Relaxed surfaces of Cu3SiSe4 (I-42m)

Miller indices refer to the conventional cell with roughly a = 5.5 Å, c = 11.0 Å. A slab's termination, or an adsorbate's site, needn't be the most stable one. Unless it was free, the lattice is the bulk crystal's, which may come from another functional.

A (001) slab with C added as an adsorbate (1 C, 6 Cu, 8 Se and 2 Si atoms), relaxed in RPBE with the first 11 atoms held:
17
Lattice="5.5969 0 0 0 5.5969 0 0 0 25.3496" pbc="T T F"
Cu 0 2.798 7.121
Se 1.485 1.098 7.205
Se 4.112 4.499 7.205
Cu 2.798 2.798 8.472
Si 0 0 8.617
Se 4.256 1.389 10.001
Se 1.341 4.208 10.001
Cu 2.798 0 11.38
Cu 0 2.798 11.47
Se 1.457 1.41 12.848
Se 4.14 4.187 12.848
Si 2.814 2.753 14.232
Cu 5.463 0.157 14.538
Cu 2.868 5.552 14.667
C 3.904 1.498 15.127
Se 1.486 3.958 15.705
Se 4.968 1.522 16.592

A (001) slab (6 Cu, 8 Se and 2 Si atoms), relaxed in r2SCAN:
16
Lattice="5.4667 0 0 0 5.4667 0 0 0 25.1207" pbc="T T F"
Se 1.659 1.257 8.416
Se 3.808 4.21 8.416
Cu 0 2.733 8.485
Cu 0 0 9.69
Si 2.733 2.733 9.795
Se 4.1 1.418 11.175
Se 1.366 4.049 11.175
Cu 2.733 0 12.51
Cu 0 2.733 12.61
Se 1.367 1.316 13.946
Se 4.1 4.151 13.946
Si 0 0 15.326
Cu 2.733 2.733 15.431
Cu 2.733 0 16.636
Se 4.392 1.476 16.705
Se 1.074 3.991 16.705

A (001) slab with H added as an adsorbate (12 Cu, 1 H, 16 Se and 4 Si atoms), relaxed in r2SCAN with the first 18 atoms held:
33
Lattice="5.4667 5.4667 0 -5.4667 5.4667 0 0 0 25.1207" pbc="T T F"
Cu 0 2.733 7.235
Se -1.659 4.21 7.166
Se 3.808 4.21 7.166
Se -3.808 6.724 7.166
Se 1.659 6.724 7.166
Cu 0 8.2 7.235
Cu 0 0 8.44
Cu 0 5.467 8.44
Si -2.733 2.733 8.545
Si 2.733 2.733 8.545
Se -1.366 1.418 9.925
Se 1.366 4.049 9.925
Se -1.366 6.884 9.925
Se 1.366 9.516 9.925
Cu -2.733 5.467 11.26
Cu 2.733 5.467 11.26
Cu 0 2.733 11.36
Cu 0 8.2 11.36
Se 4.103 4.111 12.739
Se -1.362 4.154 12.729
Se -4.165 6.726 12.693
Se 1.354 6.772 12.739
Cu 2.37 3.068 13.95
Si 0.052 5.396 14.081
Cu 2.733 8.174 14.195
Si -0.031 10.892 14.164
Cu -3.06 6.16 14.813
Se -1.157 1.41 15.518
Se -4.139 4.198 15.51
Cu 2.668 5.378 15.464
Se -1.013 6.984 15.512
Se 0.945 3.973 15.617
H -0.918 6.079 16.673

A (001) slab with H added as an adsorbate (12 Cu, 1 H, 16 Se and 4 Si atoms), relaxed in r2SCAN with the first 18 atoms held:
33
Lattice="5.4667 5.4667 0 -5.4667 5.4667 0 0 0 25.1207" pbc="T T F"
Cu 0 2.733 7.235
Se -1.659 4.21 7.166
Se 3.808 4.21 7.166
Se -3.808 6.724 7.166
Se 1.659 6.724 7.166
Cu 0 8.2 7.235
Cu 0 0 8.44
Cu 0 5.467 8.44
Si -2.733 2.733 8.545
Si 2.733 2.733 8.545
Se -1.366 1.418 9.925
Se 1.366 4.049 9.925
Se -1.366 6.884 9.925
Se 1.366 9.516 9.925
Cu -2.733 5.467 11.26
Cu 2.733 5.467 11.26
Cu 0 2.733 11.36
Cu 0 8.2 11.36
Se 4.082 4.121 12.714
Se -1.356 4.156 12.735
Se -4.13 6.748 12.729
Se 1.378 6.789 12.724
Si 0.103 5.387 14.042
Si 5.411 5.432 14.117
Cu 2.655 2.864 14.178
Cu 2.743 8.18 14.216
Cu -3.012 5.904 14.844
Se -1.124 1.424 15.511
Cu 2.745 5.348 15.542
Se -0.994 6.988 15.463
Se 1.192 9.557 15.501
Se 1.007 3.967 15.573
H -1.806 5.855 16.149

A (001) slab (12 Cu, 16 Se and 4 Si atoms), relaxed in r2SCAN with the first 18 atoms held:
32
Lattice="5.4667 5.4667 0 -5.4667 5.4667 0 0 0 25.1207" pbc="T T F"
Cu 0 2.733 7.235
Se -1.659 4.21 7.166
Se 3.808 4.21 7.166
Se -3.808 6.724 7.166
Se 1.659 6.724 7.166
Cu 0 8.2 7.235
Cu 0 0 8.44
Cu 0 5.467 8.44
Si -2.733 2.733 8.545
Si 2.733 2.733 8.545
Se -1.366 1.418 9.925
Se 1.366 4.049 9.925
Se -1.366 6.884 9.925
Se 1.366 9.516 9.925
Cu -2.733 5.467 11.26
Cu 2.733 5.467 11.26
Cu 0 2.733 11.36
Cu 0 8.2 11.36
Se -1.367 4.143 12.705
Se 4.097 4.145 12.69
Se -4.1 6.773 12.719
Se 1.348 6.772 12.702
Si 5.441 5.445 14.103
Si -0.02 5.472 14.086
Cu 2.752 2.844 14.209
Cu 2.727 8.168 14.152
Cu -3.069 5.939 14.978
Se 1.187 9.524 15.447
Se -1.124 1.439 15.467
Se 1.003 3.992 15.497
Cu 2.77 5.334 15.48
Se -1.094 6.947 15.474

A (001) slab with S added as an adsorbate (12 Cu, 1 S, 16 Se and 4 Si atoms), relaxed in r2SCAN with the first 18 atoms held:
33
Lattice="5.4667 5.4667 0 -5.4667 5.4667 0 0 0 25.1207" pbc="T T F"
Cu 0 2.733 7.235
Se -1.659 4.21 7.166
Se 3.808 4.21 7.166
Se -3.808 6.724 7.166
Se 1.659 6.724 7.166
Cu 0 8.2 7.235
Cu 0 0 8.44
Cu 0 5.467 8.44
Si -2.733 2.733 8.545
Si 2.733 2.733 8.545
Se -1.366 1.418 9.925
Se 1.366 4.049 9.925
Se -1.366 6.884 9.925
Se 1.366 9.516 9.925
Cu -2.733 5.467 11.26
Cu 2.733 5.467 11.26
Cu 0 2.733 11.36
Cu 0 8.2 11.36
Se 4.08 4.135 12.701
Se -4.105 6.772 12.733
Se 1.42 6.824 12.695
Se -1.342 4.242 12.829
Si 5.39 5.501 14.008
Si 0.17 5.506 14.13
Cu 2.93 7.956 14.169
Cu -2.703 8.177 14.207
Cu -2.305 4.895 15.07
Se 1.044 9.216 15.305
Se 1.172 4.014 15.525
Se -1.103 6.866 15.472
Se -0.918 1.414 15.608
Cu 2.79 5.53 15.62
S -3.501 4.907 16.92

A (001) slab with O added as an adsorbate (12 Cu, 1 O, 16 Se and 4 Si atoms), relaxed in r2SCAN with the first 18 atoms held:
33
Lattice="5.4667 5.4667 0 -5.4667 5.4667 0 0 0 25.1207" pbc="T T F"
Cu 0 2.733 7.235
Se -1.659 4.21 7.166
Se 3.808 4.21 7.166
Se -3.808 6.724 7.166
Se 1.659 6.724 7.166
Cu 0 8.2 7.235
Cu 0 0 8.44
Cu 0 5.467 8.44
Si -2.733 2.733 8.545
Si 2.733 2.733 8.545
Se -1.366 1.418 9.925
Se 1.366 4.049 9.925
Se -1.366 6.884 9.925
Se 1.366 9.516 9.925
Cu -2.733 5.467 11.26
Cu 2.733 5.467 11.26
Cu 0 2.733 11.36
Cu 0 8.2 11.36
Se 4.072 4.125 12.692
Se -4.105 6.772 12.732
Se 1.417 6.825 12.694
Se -1.332 4.241 12.811
Si 5.388 5.485 13.994
Si 0.147 5.532 14.138
Cu 2.813 8.016 14.223
Cu -2.724 8.196 14.215
Cu -2.246 4.904 14.99
Se 1.04 9.278 15.369
Se 1.141 4.02 15.522
Se -1.119 6.893 15.482
Se -0.949 1.418 15.567
Cu 2.8 5.487 15.641
O -3.51 4.899 16.396

A (001) slab with O added as an adsorbate (12 Cu, 1 O, 16 Se and 4 Si atoms), relaxed in r2SCAN with the first 18 atoms held:
33
Lattice="5.4667 5.4667 0 -5.4667 5.4667 0 0 0 25.1207" pbc="T T F"
Cu 0 2.733 7.235
Se -1.659 4.21 7.166
Se 3.808 4.21 7.166
Se -3.808 6.724 7.166
Se 1.659 6.724 7.166
Cu 0 8.2 7.235
Cu 0 0 8.44
Cu 0 5.467 8.44
Si -2.733 2.733 8.545
Si 2.733 2.733 8.545
Se -1.366 1.418 9.925
Se 1.366 4.049 9.925
Se -1.366 6.884 9.925
Se 1.366 9.516 9.925
Cu -2.733 5.467 11.26
Cu 2.733 5.467 11.26
Cu 0 2.733 11.36
Cu 0 8.2 11.36
Se 1.336 1.34 12.731
Se -1.362 4.11 12.674
Se 1.328 6.763 12.744
Se 4.099 4.135 12.764
Si -0.011 5.439 14.144
Si 5.445 5.475 14.136
Cu -2.704 2.733 14.178
Cu 2.579 2.881 14.214
Cu -2.47 5.697 14.377
Cu 2.354 5.9 15.183
Se -1.111 1.444 15.531
Se -4.076 4.293 15.472
Se -1.076 7.244 15.55
Se 1.036 4.098 15.632
O -1.379 6.68 17.077

A (001) slab with OH added as an adsorbate (12 Cu, 1 H, 1 O, 16 Se and 4 Si atoms), relaxed in r2SCAN with the first 18 atoms held:
34
Lattice="5.4667 5.4667 0 -5.4667 5.4667 0 0 0 25.1207" pbc="T T F"
Cu 0 2.733 7.235
Se -1.659 4.21 7.166
Se 3.808 4.21 7.166
Se -3.808 6.724 7.166
Se 1.659 6.724 7.166
Cu 0 8.2 7.235
Cu 0 0 8.44
Cu 0 5.467 8.44
Si -2.733 2.733 8.545
Si 2.733 2.733 8.545
Se -1.366 1.418 9.925
Se 1.366 4.049 9.925
Se -1.366 6.884 9.925
Se 1.366 9.516 9.925
Cu -2.733 5.467 11.26
Cu 2.733 5.467 11.26
Cu 0 2.733 11.36
Cu 0 8.2 11.36
Se 4.089 4.146 12.712
Se -1.326 4.181 12.685
Se -4.105 6.767 12.706
Se 1.414 6.842 12.728
Si -0.048 0.047 14.08
Si 0.066 5.456 14.054
Cu -2.752 2.942 14.211
Cu -2.769 8.106 14.193
Cu 3.031 4.999 15.053
Se -1.083 6.848 15.424
Se -1.214 1.414 15.466
Se 1.069 3.948 15.459
Se 0.976 9.412 15.453
Cu -2.83 5.406 15.858
O -3.542 6.497 17.136
H -4.392 6.15 17.429

A (001) slab with OH added as an adsorbate (12 Cu, 1 H, 1 O, 16 Se and 4 Si atoms), relaxed in r2SCAN with the first 18 atoms held:
34
Lattice="5.4667 5.4667 0 -5.4667 5.4667 0 0 0 25.1207" pbc="T T F"
Cu 0 2.733 7.235
Se -1.659 4.21 7.166
Se 3.808 4.21 7.166
Se -3.808 6.724 7.166
Se 1.659 6.724 7.166
Cu 0 8.2 7.235
Cu 0 0 8.44
Cu 0 5.467 8.44
Si -2.733 2.733 8.545
Si 2.733 2.733 8.545
Se -1.366 1.418 9.925
Se 1.366 4.049 9.925
Se -1.366 6.884 9.925
Se 1.366 9.516 9.925
Cu -2.733 5.467 11.26
Cu 2.733 5.467 11.26
Cu 0 2.733 11.36
Cu 0 8.2 11.36
Se -1.371 4.14 12.717
Se -4.158 6.741 12.708
Se 1.346 6.769 12.735
Se 4.107 4.111 12.751
Cu 2.382 3.089 14.004
Si 0.012 5.419 14.074
Cu 2.731 8.164 14.199
Si -0.022 10.894 14.165
Cu -2.951 6.13 14.75
Cu 2.658 5.385 15.428
Se -1.151 1.405 15.519
Se -4.1 4.233 15.513
Se -1.023 7.05 15.505
Se 0.902 4.021 15.626
O -0.952 6.22 17.137
H -0.041 6.337 17.444

A (001) slab with OH added as an adsorbate (12 Cu, 1 H, 1 O, 16 Se and 4 Si atoms), relaxed in r2SCAN with the first 18 atoms held:
34
Lattice="5.4667 5.4667 0 -5.4667 5.4667 0 0 0 25.1207" pbc="T T F"
Cu 0 2.733 7.235
Se -1.659 4.21 7.166
Se 3.808 4.21 7.166
Se -3.808 6.724 7.166
Se 1.659 6.724 7.166
Cu 0 8.2 7.235
Cu 0 0 8.44
Cu 0 5.467 8.44
Si -2.733 2.733 8.545
Si 2.733 2.733 8.545
Se -1.366 1.418 9.925
Se 1.366 4.049 9.925
Se -1.366 6.884 9.925
Se 1.366 9.516 9.925
Cu -2.733 5.467 11.26
Cu 2.733 5.467 11.26
Cu 0 2.733 11.36
Cu 0 8.2 11.36
Se -1.413 4.094 12.674
Se 4.155 4.177 12.731
Se -4.074 6.825 12.685
Se 1.287 6.724 12.758
Cu -2.647 2.664 14.138
Cu 2.71 2.82 14.141
Si -0.108 5.371 14.115
Si -5.391 5.504 14.069
Cu 2.434 5.799 14.976
Se -4.11 4.131 15.396
Se -1.271 6.893 15.4
Se -1.075 1.381 15.51
Se 1.092 4.032 15.507
Cu -3.046 5.812 16.505
O -2.985 6.892 17.92
H -2.128 7.012 18.339

A (001) slab (12 Cu, 16 Se and 4 Si atoms), relaxed in r2SCAN with the first 18 atoms held:
32
Lattice="5.4667 5.4667 0 -5.4667 5.4667 0 0 0 25.1207" pbc="T T F"
Cu 0 2.733 7.235
Se -1.659 4.21 7.166
Se 3.808 4.21 7.166
Se -3.808 6.724 7.166
Se 1.659 6.724 7.166
Cu 0 8.2 7.235
Cu 0 0 8.44
Cu 0 5.467 8.44
Si -2.733 2.733 8.545
Si 2.733 2.733 8.545
Se -1.366 1.418 9.925
Se 1.366 4.049 9.925
Se -1.366 6.884 9.925
Se 1.366 9.516 9.925
Cu -2.733 5.467 11.26
Cu 2.733 5.467 11.26
Cu 0 2.733 11.36
Cu 0 8.2 11.36
Se -1.37 4.14 12.705
Se 4.097 4.139 12.704
Se -4.123 6.761 12.714
Se 1.344 6.762 12.715
Si -0.037 5.444 14.122
Si 5.43 5.445 14.12
Cu -2.722 2.778 14.164
Cu 2.743 2.779 14.166
Cu -3.092 5.905 15.004
Cu 2.373 5.9 14.994
Se -1.122 1.454 15.488
Se 1.136 4.051 15.496
Se -1.119 6.923 15.489
Se 1.138 9.521 15.493

A (001) slab with O added as an adsorbate (12 Cu, 1 O, 16 Se and 4 Si atoms), relaxed in r2SCAN with the first 18 atoms held:
33
Lattice="5.4667 5.4667 0 -5.4667 5.4667 0 0 0 25.1207" pbc="T T F"
Cu 0 2.733 7.235
Se -1.659 4.21 7.166
Se 3.808 4.21 7.166
Se -3.808 6.724 7.166
Se 1.659 6.724 7.166
Cu 0 8.2 7.235
Cu 0 0 8.44
Cu 0 5.467 8.44
Si -2.733 2.733 8.545
Si 2.733 2.733 8.545
Se -1.366 1.418 9.925
Se 1.366 4.049 9.925
Se -1.366 6.884 9.925
Se 1.366 9.516 9.925
Cu -2.733 5.467 11.26
Cu 2.733 5.467 11.26
Cu 0 2.733 11.36
Cu 0 8.2 11.36
Se -3.829 7.08 12.517
Se -1.54 4.002 12.763
Se 4.255 4.255 12.767
Se 1.242 6.653 12.752
O -4.179 5.924 13.945
Cu 2.835 2.901 14.134
Si -0.165 5.333 14.139
Cu 2.595 7.989 14.31
Si -0.053 10.669 14.562
Cu 2.559 5.46 14.667
Cu -2.65 4.861 15.158
Se 1.035 3.892 15.446
Se -1.343 6.73 15.479
Se 4.185 6.683 15.761
Se 0.987 9.102 15.866

A (213) slab (18 Cu, 24 Se and 6 Si atoms), relaxed in r2SCAN+rVV10 with the first 18 atoms held:
48
Lattice="6.6876 0 0 2.2132 11.9629 0 0 0 26.0081" pbc="T T F"
Se 5.578 0.776 10.842
Cu 1.131 4.74 11.118
Se 2.236 2.664 11.42
Si 4.474 6.596 11.624
Se 5.578 4.583 11.88
Cu 7.818 8.451 12.13
Se 2.292 6.397 12.354
Cu 4.474 10.307 12.636
Se 5.578 8.2 12.866
Cu 5.605 0.2 13.142
Se 2.236 10.087 13.444
Si 2.261 2.056 13.648
Se 3.365 0.044 13.904
Cu 5.605 3.912 14.154
Se 6.767 1.857 14.378
Cu 2.261 5.768 14.66
Se 3.365 3.66 14.89
Cu 5.605 7.624 15.166
Se 6.805 11.437 7.336
Se 1.165 1.457 7.429
Cu 3.465 1.435 7.753
Se 4.658 3.407 8.058
Si 6.871 3.11 8.542
Se 1.196 5.156 8.627
Cu 3.424 4.97 9.26
Cu 6.756 7.026 9.445
Se 4.414 7.133 9.403
Si 6.706 11.127 9.508
Cu 1.067 1.241 9.833
Se 7.794 9.084 9.838
Cu 3.416 9.214 9.778
Se 4.534 11.118 10.368
Cu 4.46 2.913 10.484
Se 6.689 5.526 15.524
Si 2.275 9.563 15.675
Se 3.357 7.508 15.917
Cu 5.426 11.446 16.213
Se 6.746 9.405 16.322
Cu 6.603 1.152 16.685
Se 3.261 11.03 17.087
Cu 3.218 3.081 17.22
Se 4.403 1.101 17.321
Si 6.566 4.766 17.74
Cu 7.241 7.781 17.799
Cu 2.812 6.35 17.857
Se 0.973 2.788 18.037
Se 4.398 4.682 18.497
Se 7.627 6.129 19.264
